Relaxed surfaces of Zr4MoZn3 (P4/mmm)

Miller indices refer to the conventional cell with roughly a = 3.4 Å, c = 13.1 Å. A slab's termination, or an adsorbate's site, needn't be the most stable one. Unless it was free, the lattice is the bulk crystal's, which may come from another functional.

A (110) slab with Zn8Zr8 beyond the crystal's formula (3 Mo, 17 Zn and 20 Zr atoms), relaxed in r2SCAN:
40
Lattice="4.7752 0 0 0 13.0107 0 0 0 24.5503" pbc="T T F"
Zn 2.388 6.505 7.452
Zn 2.388 0 7.563
Zr 0 1.653 7.561
Zn 2.388 3.333 7.557
Zr 0 4.949 7.556
Zr 0 8.061 7.556
Zn 2.388 9.677 7.557
Zr 0 11.358 7.561
Mo 0 0 9.728
Zr 2.388 1.605 9.925
Zn 0 3.234 9.9
Zr 2.388 4.899 9.917
Zn 0 6.505 9.933
Zr 2.388 8.112 9.917
Zn 0 9.777 9.9
Zr 2.388 11.406 9.925
Mo 2.388 0 12.275
Zr 0 1.569 12.275
Zn 2.388 3.227 12.275
Zr 0 4.857 12.275
Zn 2.388 6.505 12.275
Zr 0 8.154 12.275
Zn 2.388 9.784 12.275
Zr 0 11.442 12.275
Zr 2.388 1.605 14.625
Zn 0 3.234 14.65
Zr 2.388 4.899 14.634
Zn 0 6.505 14.617
Zr 2.388 8.112 14.634
Zn 0 9.777 14.65
Zr 2.388 11.406 14.625
Mo 0 0 14.822
Zn 2.388 0 16.987
Zr 0 1.653 16.99
Zn 2.388 3.333 16.994
Zr 0 4.949 16.995
Zr 0 8.061 16.995
Zn 2.388 9.677 16.994
Zr 0 11.358 16.99
Zn 2.388 6.505 17.098

A (110) slab with Zn6Zr10 beyond the crystal's formula (3 Mo, 15 Zn and 22 Zr atoms), relaxed in r2SCAN:
40
Lattice="4.7752 0 0 0 13.0107 0 0 0 24.5503" pbc="T T F"
Zr 2.388 0 7.153
Zn 2.388 6.505 7.448
Zn 2.388 3.255 7.528
Zn 2.388 9.756 7.528
Zr 0 1.612 7.566
Zr 0 4.951 7.571
Zr 0 8.059 7.571
Zr 0 11.399 7.566
Mo 0 0 9.781
Zr 2.388 1.587 9.923
Zn 0 3.233 9.907
Zr 2.388 4.884 9.891
Zn 0 6.505 9.943
Zr 2.388 8.127 9.891
Zn 0 9.778 9.907
Zr 2.388 11.424 9.923
Mo 2.388 0 12.275
Zr 0 1.571 12.275
Zn 2.388 3.244 12.275
Zr 0 4.863 12.275
Zn 2.388 6.505 12.275
Zr 0 8.148 12.275
Zn 2.388 9.766 12.275
Zr 0 11.44 12.275
Zr 2.388 1.587 14.628
Zn 0 3.233 14.643
Zn 0 6.505 14.608
Zn 0 9.778 14.643
Zr 2.388 11.424 14.628
Zr 2.388 4.884 14.659
Zr 2.388 8.127 14.659
Mo 0 0 14.769
Zr 0 1.612 16.984
Zn 2.388 3.255 17.023
Zr 0 4.951 16.979
Zr 0 8.059 16.979
Zn 2.388 9.756 17.023
Zr 0 11.399 16.984
Zn 2.388 6.505 17.102
Zr 2.388 0 17.398

A (110) slab with Zn8Zr8 beyond the crystal's formula (8 Mo, 32 Zn and 40 Zr atoms), relaxed in r2SCAN:
80
Lattice="9.5503 0 0 0 13.0107 0 0 0 24.5503" pbc="T T F"
Zn 2.388 6.505 7.4
Zn 7.163 6.505 7.399
Zr 4.852 1.547 7.504
Zr 9.474 1.547 7.504
Zr 4.852 11.464 7.504
Zr 9.474 11.464 7.504
Zn 2.388 0 7.595
Mo 7.163 0 7.558
Zn 2.388 3.267 7.584
Zn 7.163 3.281 7.564
Zr 0.005 4.955 7.597
Zr 4.77 4.955 7.597
Zr 0.005 8.056 7.597
Zr 4.77 8.056 7.597
Zn 2.388 9.743 7.584
Zn 7.163 9.73 7.564
Mo 0.024 0 9.807
Mo 4.751 0 9.807
Zr 2.388 1.604 9.923
Zr 7.163 1.569 9.895
Zn 0 3.194 9.876
Zn 4.775 3.194 9.876
Zr 2.388 4.903 9.909
Zr 7.163 4.892 9.908
Zr 2.388 8.108 9.909
Zr 7.163 8.119 9.908
Zn 0 9.816 9.876
Zn 4.775 9.816 9.876
Zr 2.388 11.407 9.923
Zr 7.163 11.442 9.895
Zn 4.784 6.505 9.961
Zn 9.542 6.505 9.961
Mo 2.388 0 12.275
Mo 7.163 0 12.275
Zr 0.009 1.566 12.275
Zr 4.766 1.566 12.275
Zn 2.388 3.234 12.275
Zn 7.163 3.226 12.275
Zr 4.777 4.842 12.275
Zr 9.549 4.842 12.275
Zn 2.388 6.505 12.275
Zn 7.163 6.505 12.275
Zr 4.777 8.168 12.275
Zr 9.549 8.168 12.275
Zn 2.388 9.776 12.275
Zn 7.163 9.785 12.275
Zr 0.009 11.445 12.275
Zr 4.766 11.445 12.275
Zr 2.388 1.604 14.628
Zr 2.388 4.903 14.641
Zr 7.163 4.892 14.643
Zn 4.784 6.505 14.589
Zn 9.542 6.505 14.589
Zr 2.388 8.108 14.641
Zr 7.163 8.119 14.643
Zr 2.388 11.407 14.628
Mo 0.024 0 14.744
Mo 4.751 0 14.744
Zr 7.163 1.569 14.656
Zn 0 3.194 14.675
Zn 4.775 3.194 14.675
Zn 0 9.816 14.675
Zn 4.775 9.816 14.675
Zr 7.163 11.442 14.656
Zn 2.388 0 16.956
Mo 7.163 0 16.993
Zr 4.852 1.547 17.046
Zr 9.474 1.547 17.046
Zn 2.388 3.267 16.966
Zn 7.163 3.281 16.987
Zr 0.005 4.955 16.953
Zr 4.77 4.955 16.953
Zr 0.005 8.056 16.953
Zr 4.77 8.056 16.953
Zn 2.388 9.743 16.966
Zn 7.163 9.73 16.987
Zr 4.852 11.464 17.046
Zr 9.474 11.464 17.046
Zn 2.388 6.505 17.15
Zn 7.163 6.505 17.152

A (110) slab with Zn6Zr10 beyond the crystal's formula (8 Mo, 30 Zn and 42 Zr atoms), relaxed in r2SCAN:
80
Lattice="9.5503 0 0 0 13.0107 0 0 0 24.5503" pbc="T T F"
Zr 2.388 0 7.176
Zn 2.388 6.505 7.379
Zn 7.163 6.505 7.443
Zr 4.919 1.555 7.508
Zr 9.406 1.555 7.508
Zn 2.388 3.158 7.525
Zn 2.388 9.853 7.525
Zr 4.919 11.456 7.508
Zr 9.406 11.456 7.508
Mo 7.163 0 7.622
Zn 7.163 3.355 7.582
Zr 0.029 4.956 7.6
Zr 4.746 4.956 7.6
Zr 0.029 8.055 7.6
Zr 4.746 8.055 7.6
Zn 7.163 9.655 7.582
Mo 0.039 0 9.82
Mo 4.737 0 9.82
Zr 2.388 1.584 9.889
Zr 7.163 1.581 9.922
Zn 0.005 3.197 9.88
Zn 4.77 3.197 9.88
Zr 2.388 4.892 9.889
Zr 7.163 4.891 9.919
Zr 2.388 8.119 9.889
Zr 7.163 8.119 9.919
Zn 0.005 9.813 9.88
Zn 4.77 9.813 9.88
Zr 2.388 11.427 9.889
Zr 7.163 11.43 9.922
Zn 0 6.505 9.961
Zn 4.775 6.505 9.961
Mo 2.388 0 12.275
Mo 7.163 0 12.275
Zr 0.012 1.569 12.275
Zr 4.763 1.569 12.275
Zn 2.388 3.236 12.275
Zn 7.163 3.226 12.275
Zr 0.004 4.847 12.275
Zr 4.771 4.847 12.275
Zn 2.388 6.505 12.275
Zn 7.163 6.505 12.275
Zr 0.004 8.164 12.275
Zr 4.771 8.164 12.275
Zn 2.388 9.774 12.275
Zn 7.163 9.784 12.275
Zr 0.012 11.442 12.275
Zr 4.763 11.442 12.275
Zr 7.163 1.581 14.628
Zr 7.163 4.891 14.631
Zn 0 6.505 14.589
Zn 4.775 6.505 14.589
Zr 7.163 8.119 14.631
Zr 7.163 11.43 14.628
Mo 0.039 0 14.73
Mo 4.737 0 14.73
Zr 2.388 1.584 14.661
Zn 0.005 3.197 14.67
Zn 4.77 3.197 14.67
Zr 2.388 4.892 14.661
Zr 2.388 8.119 14.661
Zn 0.005 9.813 14.67
Zn 4.77 9.813 14.67
Zr 2.388 11.427 14.661
Mo 7.163 0 16.929
Zr 4.919 1.555 17.043
Zr 9.406 1.555 17.043
Zn 2.388 3.158 17.025
Zn 7.163 3.355 16.968
Zr 0.029 4.956 16.95
Zr 4.746 4.956 16.95
Zr 0.029 8.055 16.95
Zr 4.746 8.055 16.95
Zn 7.163 9.655 16.968
Zn 2.388 9.853 17.025
Zr 4.919 11.456 17.043
Zr 9.406 11.456 17.043
Zn 7.163 6.505 17.107
Zn 2.388 6.505 17.171
Zr 2.388 0 17.374

A (110) slab (5 Mo, 15 Zn and 20 Zr atoms), relaxed in r2SCAN:
40
Lattice="4.7752 0 0 0 13.0107 0 0 0 24.5503" pbc="T T F"
Zn 2.388 6.505 7.382
Zr 0 1.512 7.497
Zr 0 11.499 7.497
Mo 2.388 0 7.565
Zn 2.388 3.239 7.56
Zr 0 4.953 7.608
Zr 0 8.057 7.608
Zn 2.388 9.772 7.56
Mo 0 0 9.88
Zr 2.388 1.57 9.875
Zn 0 3.178 9.873
Zr 2.388 4.889 9.902
Zr 2.388 8.122 9.902
Zn 0 9.833 9.873
Zr 2.388 11.441 9.875
Zn 0 6.505 9.968
Mo 2.388 0 12.275
Zr 0 1.564 12.275
Zn 2.388 3.211 12.275
Zr 0 4.839 12.275
Zn 2.388 6.505 12.275
Zr 0 8.172 12.275
Zn 2.388 9.799 12.275
Zr 0 11.447 12.275
Zr 2.388 4.889 14.649
Zn 0 6.505 14.583
Zr 2.388 8.122 14.649
Mo 0 0 14.671
Zr 2.388 1.57 14.675
Zn 0 3.178 14.678
Zn 0 9.833 14.678
Zr 2.388 11.441 14.675
Zr 0 4.953 16.942
Zr 0 8.057 16.942
Mo 2.388 0 16.986
Zn 2.388 3.239 16.991
Zn 2.388 9.772 16.991
Zr 0 1.512 17.053
Zr 0 11.499 17.053
Zn 2.388 6.505 17.169

A (110) slab with Mo2Zr4 beyond the crystal's formula (10 Mo, 24 Zn and 36 Zr atoms), relaxed in r2SCAN:
70
Lattice="4.7752 0 0 0 26.0213 0 0 0 26.9379" pbc="T T F"
Zr 0 1.498 7.631
Zr 0 24.524 7.631
Mo 2.388 0 7.698
Zn 0 6.519 9.797
Zn 0 19.502 9.797
Mo 0 0 9.892
Zr 2.388 1.591 9.887
Zn 0 3.281 9.864
Zr 2.388 4.907 9.88
Zr 2.388 11.507 9.882
Zr 2.388 14.515 9.882
Zr 2.388 21.114 9.88
Zn 0 22.741 9.864
Zr 2.388 24.431 9.887
Zn 0 9.75 9.962
Mo 0 13.011 9.959
Zn 0 16.272 9.962
Zr 2.388 8.063 10.063
Zr 2.388 17.959 10.063
Zr 0 4.857 12.235
Zr 0 21.164 12.235
Mo 2.388 0 12.263
Zr 0 1.568 12.29
Zn 2.388 3.255 12.291
Zn 2.388 6.416 12.315
Zr 0 8.115 12.336
Zn 2.388 9.87 12.267
Zr 0 11.439 12.253
Mo 2.388 13.011 12.268
Zr 0 14.582 12.253
Zn 2.388 16.151 12.267
Zr 0 17.906 12.336
Zn 2.388 19.606 12.315
Zn 2.388 22.767 12.291
Zr 0 24.453 12.29
Zr 2.388 1.568 14.648
Zn 0 3.255 14.647
Zn 0 6.416 14.623
Zr 2.388 8.115 14.601
Zr 2.388 17.906 14.601
Zn 0 19.606 14.623
Zn 0 22.767 14.647
Zr 2.388 24.453 14.648
Mo 0 0 14.675
Zr 2.388 4.857 14.703
Zn 0 9.87 14.67
Zr 2.388 11.439 14.684
Mo 0 13.011 14.67
Zr 2.388 14.582 14.684
Zn 0 16.151 14.67
Zr 2.388 21.164 14.703
Zr 0 8.063 16.875
Zr 0 17.959 16.875
Mo 2.388 0 17.046
Zn 2.388 9.75 16.976
Mo 2.388 13.011 16.979
Zn 2.388 16.272 16.976
Zr 0 1.591 17.05
Zn 2.388 3.281 17.074
Zr 0 4.907 17.058
Zn 2.388 6.519 17.141
Zr 0 11.507 17.056
Zr 0 14.515 17.056
Zn 2.388 19.502 17.141
Zr 0 21.114 17.058
Zn 2.388 22.741 17.074
Zr 0 24.431 17.05
Mo 0 0 19.24
Zr 2.388 1.498 19.307
Zr 2.388 24.524 19.307

A (110) slab with Mo2Zr14 beyond the crystal's formula (10 Mo, 24 Zn and 46 Zr atoms), relaxed in r2SCAN:
80
Lattice="9.5503 0 0 0 13.0107 0 0 0 24.5503" pbc="T T F"
Zr 7.163 3.339 7.023
Zr 2.388 6.586 7.016
Zr 2.388 9.646 7.008
Zn 7.163 6.297 7.294
Mo 7.163 0.266 7.526
Zr 0.038 1.53 7.51
Zr 4.737 1.53 7.51
Zn 2.388 3.257 7.475
Zr 4.901 8.12 7.535
Zr 9.424 8.12 7.535
Zn 7.163 9.876 7.496
Zr 4.789 11.486 7.531
Zr 9.536 11.486 7.531
Mo 2.388 12.806 7.561
Zr 0.029 4.899 7.827
Zr 4.746 4.899 7.827
Zr 2.388 8.097 9.806
Zr 7.163 8.115 9.82
Mo 4.779 0.01 9.882
Mo 9.546 0.01 9.882
Zr 2.388 1.532 9.868
Zr 7.163 1.656 9.878
Zn 0.023 3.083 9.931
Zn 4.752 3.083 9.931
Zr 2.388 4.85 9.928
Zr 7.163 4.89 9.906
Zn 4.788 9.788 9.887
Zn 9.538 9.788 9.887
Zr 2.388 11.37 9.856
Zr 7.163 11.494 9.853
Zn 4.783 6.604 10.004
Zn 9.543 6.604 10.004
Zr 4.778 4.829 12.212
Zr 9.548 4.829 12.212
Zn 2.388 9.802 12.249
Zn 7.163 9.796 12.205
Zr 0.002 11.462 12.246
Zr 4.773 11.462 12.246
Mo 2.388 0 12.275
Mo 7.163 0 12.275
Zr 0.002 1.549 12.304
Zr 4.773 1.549 12.304
Zn 2.388 3.209 12.302
Zn 7.163 3.215 12.345
Zn 2.388 6.505 12.275
Zn 7.163 6.505 12.275
Zr 4.778 8.181 12.338
Zr 9.548 8.181 12.338
Zn 4.783 6.407 14.546
Zn 9.543 6.407 14.546
Zr 7.163 8.121 14.645
Zr 2.388 8.161 14.622
Zn 0.023 9.928 14.619
Zn 4.752 9.928 14.619
Zr 7.163 1.516 14.697
Zr 2.388 1.64 14.695
Zn 4.788 3.223 14.663
Zn 9.538 3.223 14.663
Zr 2.388 4.914 14.745
Zr 7.163 4.895 14.73
Zr 7.163 11.355 14.672
Zr 2.388 11.479 14.683
Mo 4.779 13.001 14.669
Mo 9.546 13.001 14.669
Zr 0.029 8.112 16.724
Zr 4.746 8.112 16.724
Mo 2.388 0.205 16.989
Zr 4.789 1.525 17.019
Zr 9.536 1.525 17.019
Zr 4.901 4.891 17.016
Zr 9.424 4.891 17.016
Zr 0.038 11.48 17.041
Zr 4.737 11.48 17.041
Mo 7.163 12.745 17.024
Zn 7.163 3.135 17.054
Zn 2.388 9.754 17.075
Zn 7.163 6.714 17.256
Zr 2.388 3.365 17.543
Zr 2.388 6.425 17.534
Zr 7.163 9.672 17.527

A (110) slab with MoZnZr6 beyond the crystal's formula (5 Mo, 13 Zn and 22 Zr atoms), relaxed in r2SCAN:
40
Lattice="4.7752 0 0 0 13.0107 0 0 0 24.5503" pbc="T T F"
Zr 2.388 9.702 7.136
Zn 2.388 6.535 7.359
Zr 0 11.598 7.421
Zr 0 1.629 7.544
Zn 2.388 3.242 7.515
Zr 0 4.867 7.514
Mo 2.388 12.996 7.579
Zr 0 7.973 7.827
Zn 0 9.939 9.78
Mo 0 0.027 9.885
Zr 2.388 1.579 9.874
Zr 2.388 4.899 9.858
Zr 2.388 8.128 9.889
Zr 2.388 11.427 9.868
Zn 0 3.248 9.95
Zn 0 6.325 10.031
Zr 0 8.188 12.13
Zn 2.388 3.211 12.245
Mo 2.388 0 12.275
Zr 0 1.553 12.297
Zn 2.388 6.505 12.275
Zn 2.388 9.8 12.306
Zr 0 11.457 12.254
Zr 0 4.823 12.421
Zn 0 6.685 14.519
Zn 0 9.763 14.6
Zr 2.388 1.583 14.682
Zr 2.388 4.883 14.662
Zr 2.388 8.111 14.692
Zr 2.388 11.432 14.676
Mo 0 12.984 14.666
Zn 0 3.072 14.771
Zr 0 5.038 16.723
Mo 2.388 0.015 16.971
Zr 0 8.143 17.036
Zn 2.388 9.769 17.035
Zr 0 11.382 17.006
Zr 0 1.413 17.129
Zn 2.388 6.475 17.192
Zr 2.388 3.309 17.415
